Relaxed structures from a DFT study of CH3NCH2 adsorbed on Rh(111)

They can include metastable forms and reference structures, such as a clean host or a free molecule. Learned potentials proposed many of the starting structures, and made any amorphous part.

A slab (C2H5NRh64), relaxed in rev-vdW-DF2 with the first 32 atoms held:
72
Lattice="10.7803 0 0 -5.3901 9.336 0 0 0 22.5" pbc="T T F"
Rh 0 1.556 6
Rh 2.695 1.556 6
Rh 5.39 1.556 6
Rh 8.085 1.556 6
Rh -1.347 3.89 6
Rh 1.347 3.89 6
Rh 4.043 3.89 6
Rh 6.738 3.89 6
Rh -2.695 6.224 6
Rh 0 6.224 6
Rh 2.695 6.224 6
Rh 5.39 6.224 6
Rh -4.043 8.558 6
Rh -1.348 8.558 6
Rh 1.348 8.558 6
Rh 4.043 8.558 6
Rh 1.347 0.778 8.2
Rh 4.043 0.778 8.2
Rh 6.738 0.778 8.2
Rh 9.433 0.778 8.2
Rh 0 3.112 8.2
Rh 2.695 3.112 8.2
Rh 5.39 3.112 8.2
Rh 8.085 3.112 8.2
Rh -1.347 5.446 8.2
Rh 1.347 5.446 8.2
Rh 4.043 5.446 8.2
Rh 6.738 5.446 8.2
Rh -2.695 7.78 8.2
Rh 0 7.78 8.2
Rh 2.695 7.78 8.2
Rh 5.39 7.78 8.2
Rh 2.693 0.01 10.375
Rh 5.383 0.011 10.37
Rh 8.077 0.002 10.365
Rh 10.778 0.001 10.366
Rh 1.362 2.328 10.387
Rh 4.037 2.34 10.362
Rh 6.715 2.327 10.386
Rh 9.428 2.331 10.375
Rh 0.003 4.659 10.363
Rh 2.695 4.661 10.369
Rh 5.381 4.661 10.372
Rh 8.073 4.66 10.363
Rh -1.354 7.005 10.358
Rh 1.342 7.001 10.37
Rh 4.037 7 10.365
Rh 6.73 7.002 10.366
Rh 0.003 1.552 12.537
Rh 8.066 1.554 12.537
Rh -1.356 3.888 12.532
Rh 1.318 3.904 12.528
Rh 6.748 3.9 12.525
Rh -2.703 6.218 12.528
Rh -0.013 6.218 12.529
Rh 2.681 6.241 12.532
Rh 5.388 6.237 12.533
Rh -1.352 8.506 12.509
Rh -4.058 8.553 12.535
Rh 1.344 8.553 12.535
Rh 4.034 8.566 12.531
Rh 2.706 1.557 12.63
Rh 5.364 1.557 12.631
Rh 4.032 3.951 12.61
N 4.031 1.75 14.199
C 4.029 3.159 14.519
H -1.371 9.123 14.992
H 3.117 3.462 15.065
H 4.942 3.468 15.058
C 4.026 0.831 15.343
H 3.129 1.012 15.96
H 4.929 0.999 15.955

A slab (C2H5NRh64), relaxed in rev-vdW-DF2 with the first 32 atoms held:
72
Lattice="10.7803 0 0 -5.3901 9.336 0 0 0 22.5" pbc="T T F"
Rh 0 1.556 6
Rh 2.695 1.556 6
Rh 5.39 1.556 6
Rh 8.085 1.556 6
Rh -1.347 3.89 6
Rh 1.347 3.89 6
Rh 4.043 3.89 6
Rh 6.738 3.89 6
Rh -2.695 6.224 6
Rh 0 6.224 6
Rh 2.695 6.224 6
Rh 5.39 6.224 6
Rh -4.043 8.558 6
Rh -1.348 8.558 6
Rh 1.348 8.558 6
Rh 4.043 8.558 6
Rh 1.347 0.778 8.2
Rh 4.043 0.778 8.2
Rh 6.738 0.778 8.2
Rh 9.433 0.778 8.2
Rh 0 3.112 8.2
Rh 2.695 3.112 8.2
Rh 5.39 3.112 8.2
Rh 8.085 3.112 8.2
Rh -1.347 5.446 8.2
Rh 1.347 5.446 8.2
Rh 4.043 5.446 8.2
Rh 6.738 5.446 8.2
Rh -2.695 7.78 8.2
Rh 0 7.78 8.2
Rh 2.695 7.78 8.2
Rh 5.39 7.78 8.2
Rh 2.687 0.005 10.361
Rh 5.386 0.007 10.361
Rh 8.079 0.015 10.379
Rh 10.768 0.009 10.363
Rh 1.334 2.338 10.364
Rh 4.037 2.336 10.361
Rh 6.734 2.337 10.363
Rh 9.424 2.343 10.368
Rh -0.024 4.658 10.395
Rh 2.691 4.667 10.368
Rh 5.411 4.653 10.411
Rh 8.08 4.666 10.361
Rh -1.354 7.002 10.357
Rh 1.344 6.999 10.358
Rh 4.039 7 10.362
Rh 6.732 7.005 10.355
Rh 5.344 1.542 12.524
Rh 0.014 1.552 12.534
Rh 2.68 1.565 12.528
Rh 1.332 3.894 12.536
Rh 4.029 3.892 12.539
Rh 0 6.237 12.524
Rh 2.689 6.222 12.53
Rh 5.374 6.239 12.533
Rh -2.708 6.299 12.502
Rh 1.331 8.54 12.525
Rh 4.034 8.55 12.527
Rh -4.061 8.573 12.526
Rh -1.354 8.57 12.523
Rh 8.076 1.499 12.591
Rh -1.34 3.931 12.626
Rh 6.717 3.922 12.695
N 8.16 3.886 14.242
C 7.515 2.661 14.328
H 8.232 1.722 14.403
H -2.459 5.835 15.033
H 6.742 2.548 15.104
C -2.674 4.812 15.377
H 7.111 4.785 15.849
H -1.905 4.516 16.11
